Relaxed surfaces of ZrSb2O7 (C2/c)

Miller indices refer to the conventional cell with roughly a = 18.1 Å, b = 4.8 Å, c = 5.5 Å, beta = 95.9°. A slab's termination, or an adsorbate's site, needn't be the most stable one. Unless it was free, the lattice is the bulk crystal's, which may come from another functional.

A (100) slab (56 O, 16 Sb and 8 Zr atoms), relaxed in r2SCAN with the first 44 atoms held:
80
Lattice="5.5406 0 0 0 9.6582 0 0 0 32.8069" pbc="T T F"
Zr 5.002 1.207 11.952
Zr 2.231 3.622 11.952
Zr 5.002 6.036 11.952
Zr 2.231 8.451 11.952
O 3.233 0.462 12.748
O 0.463 4.367 12.748
O 3.233 5.291 12.748
O 0.463 9.196 12.748
O 4.872 2.122 13.885
O 2.102 2.707 13.885
O 4.872 6.951 13.885
O 2.102 7.536 13.885
Sb 3.196 1.173 14.701
Sb 0.426 3.656 14.701
Sb 3.196 6.002 14.701
Sb 0.426 8.486 14.701
O 1.516 0.358 15.116
O 4.286 4.471 15.116
O 1.516 5.187 15.116
O 4.286 9.3 15.116
O 3.437 2.036 16.403
O 0.666 2.793 16.403
O 3.437 6.865 16.403
O 0.666 7.622 16.403
O 5.357 0.358 17.691
O 2.587 4.471 17.691
O 5.357 5.187 17.691
O 2.587 9.3 17.691
Sb 3.677 1.173 18.105
Sb 0.907 3.656 18.105
Sb 3.677 6.002 18.105
Sb 0.907 8.486 18.105
O 2.001 2.122 18.922
O 4.771 2.707 18.922
O 2.001 6.951 18.922
O 4.771 7.536 18.922
O 3.64 0.462 20.059
O 0.87 4.367 20.059
O 3.64 5.291 20.059
O 0.87 9.196 20.059
Zr 1.872 1.207 20.855
Zr 4.642 3.622 20.855
Zr 1.872 6.036 20.855
Zr 4.642 8.451 20.855
O 3.034 0.073 7.904
O 0.264 4.756 7.904
O 2.507 6.815 8.509
O 5.278 7.673 8.509
O 0.683 1.988 8.615
O 3.453 2.841 8.615
Sb 0.819 6.158 9.136
Sb 3.589 8.329 9.136
Sb 2.384 1.338 9.299
Sb 5.154 3.491 9.299
O 4.608 5.309 10.066
O 1.838 9.179 10.066
O 4.157 0.483 10.196
O 1.387 4.346 10.196
O 1.09 6.869 11.024
O 3.86 7.619 11.024
O 1.469 1.87 11.136
O 4.239 2.959 11.136
O 5.404 1.87 21.67
O 2.634 2.959 21.67
O 0.243 6.869 21.782
O 3.013 7.619 21.782
O 2.716 0.483 22.611
O 5.487 4.346 22.611
O 2.265 5.309 22.741
O 5.036 9.179 22.741
Sb 4.489 1.338 23.508
Sb 1.719 3.491 23.508
Sb 0.514 6.158 23.671
Sb 3.284 8.329 23.671
O 0.65 1.988 24.192
O 3.42 2.841 24.192
O 4.366 6.815 24.297
O 1.596 7.673 24.297
O 3.839 0.073 24.903
O 1.069 4.756 24.903

A (311) slab (56 O, 16 Sb and 8 Zr atoms), relaxed in r2SCAN with the first 27 atoms held:
80
Lattice="7.3497 0 0 -2.8612 10.57 0 0 0 27.0267" pbc="T T F"
O 2.959 5.724 11.406
O -0.56 4.04 11.65
O 1.732 8.369 11.666
O 3.051 0.701 12.194
O -1.586 6.704 12.158
O 2.026 3.366 12.702
O 4.222 9.607 12.686
O 5.857 1.682 12.946
Sb -0.946 5.037 13.248
Sb 2.774 5.065 13.205
O 0.887 5.961 13.32
O 4.576 4.452 13.394
O -0.432 9.001 13.633
Zr 1.391 8.007 13.709
Zr 5.066 8.007 13.709
O 3.214 7.013 13.786
O 1.066 0.992 14.025
O 1.894 10.053 14.099
Sb 2.868 0.378 14.214
Sb 6.588 0.406 14.17
O -0.214 3.762 14.472
O 3.617 2.078 14.716
O -1.441 6.407 14.732
O 2.591 4.742 15.224
O 4.367 9.309 15.261
O 6.202 1.404 15.769
O 1.049 7.644 15.753
O 0.968 1.616 6.956
O 4.534 1.43 7.204
O 2.593 3.953 7.21
O -0.132 4.855 7.393
Sb 5.349 5.621 7.617
Zr 6.507 1.328 7.779
Zr 2.712 2.034 7.761
O -1.362 7.375 8.22
Sb 1.425 4.861 8.455
O 2.778 6.208 8.59
O 4.33 10.299 8.66
O 6.413 2.596 9.241
O 1.719 8.69 9.181
O 1.84 3.313 9.539
O 2.686 0.927 9.599
O 5.29 5.301 9.561
O 0.584 6.197 9.972
Sb -1.347 7.003 10.16
Sb 2.383 7.177 10.25
O 4.186 7.938 10.35
Zr 0.975 9.976 10.425
Zr -2.672 10.04 10.544
O 5.589 0.41 10.626
O -0.87 8.882 10.573
O 4.19 2.902 10.841
Sb 6.018 2.335 11.143
O 0.584 1.457 11.16
Sb 2.398 2.278 11.179
O -0.118 10.312 16.074
O 5.108 3.899 16.212
Sb -0.39 3.134 16.254
Sb 3.246 3.167 16.286
O 3.629 7.096 16.56
O 1.425 2.616 16.669
Zr 5.252 5.88 16.814
O -0.112 5.064 16.944
Zr 1.754 6.002 16.982
O -1.359 8.033 17.077
Sb 0.522 8.879 17.224
Sb 4.137 8.877 17.184
O 2.375 9.616 17.364
O 3.245 4.733 17.608
O 3.85 1.945 17.705
O -2.488 10.438 18.066
O -0.756 2.795 18.188
O 1.13 7.32 18.27
O 4.787 6.592 18.905
O 0.108 9.851 18.892
O 4.261 7.779 19.086
Sb -0.281 1.268 19.157
Sb 3.386 1.075 19.307
O 5.347 0.962 20.031
O 1.486 1.582 19.958

A (311) slab (56 O, 16 Sb and 8 Zr atoms), relaxed in r2SCAN with the first 27 atoms held:
80
Lattice="7.3497 0 0 -2.8612 10.57 0 0 0 27.0267" pbc="T T F"
O 2.959 5.724 11.406
O -0.56 4.04 11.65
O 1.732 8.369 11.666
O 3.051 0.701 12.194
O -1.586 6.704 12.158
O 2.026 3.366 12.702
O 4.222 9.607 12.686
O 5.857 1.682 12.946
Sb -0.946 5.037 13.248
Sb 2.774 5.065 13.205
O 0.887 5.961 13.32
O 4.576 4.452 13.394
O -0.432 9.001 13.633
Zr 1.391 8.007 13.709
Zr 5.066 8.007 13.709
O 3.214 7.013 13.786
O 1.066 0.992 14.025
O 1.894 10.053 14.099
Sb 2.868 0.378 14.214
Sb 6.588 0.406 14.17
O -0.214 3.762 14.472
O 3.617 2.078 14.716
O -1.441 6.407 14.732
O 2.591 4.742 15.224
O 4.367 9.309 15.261
O 6.202 1.404 15.769
O 1.049 7.644 15.753
O 0.968 1.616 6.957
O 4.533 1.429 7.207
O 2.593 3.952 7.211
O -0.132 4.854 7.394
Sb 5.348 5.618 7.618
Zr 6.507 1.328 7.781
Zr 2.712 2.034 7.762
O -1.364 7.373 8.219
Sb 1.424 4.861 8.456
O 2.778 6.208 8.591
O 4.333 10.299 8.66
O 6.415 2.596 9.242
O 1.719 8.689 9.18
O 1.84 3.313 9.54
O 2.683 0.925 9.599
O 5.291 5.3 9.562
O 0.585 6.197 9.972
Sb -1.347 7.002 10.159
Sb 2.384 7.178 10.25
O 4.187 7.938 10.351
Zr 0.976 9.977 10.425
Zr -2.668 10.041 10.543
O 5.59 0.41 10.624
O -0.869 8.88 10.573
O 4.19 2.9 10.838
Sb 6.019 2.335 11.144
O 0.584 1.458 11.161
Sb 2.398 2.278 11.179
O -0.132 10.303 16.072
O 5.115 3.906 16.196
Sb -0.386 3.126 16.27
Sb 3.257 3.174 16.272
O 3.628 7.123 16.596
O 1.441 2.64 16.671
Zr 5.243 5.883 16.795
O -0.12 5.07 16.955
Zr 1.752 6 16.983
O -1.371 8.037 17.104
Sb 0.516 8.871 17.222
Sb 4.138 8.918 17.195
O 2.36 9.619 17.365
O 3.277 4.761 17.597
O 3.887 1.954 17.653
O -0.738 2.757 18.194
O -2.542 10.453 18.157
O 1.129 7.313 18.271
O 4.774 6.596 18.95
O 0.095 9.831 18.88
O 4.252 7.762 19.13
Sb 3.376 1.068 19.219
Sb -0.295 1.3 19.305
O 1.651 1.639 19.942
O 5.149 1.075 20.063
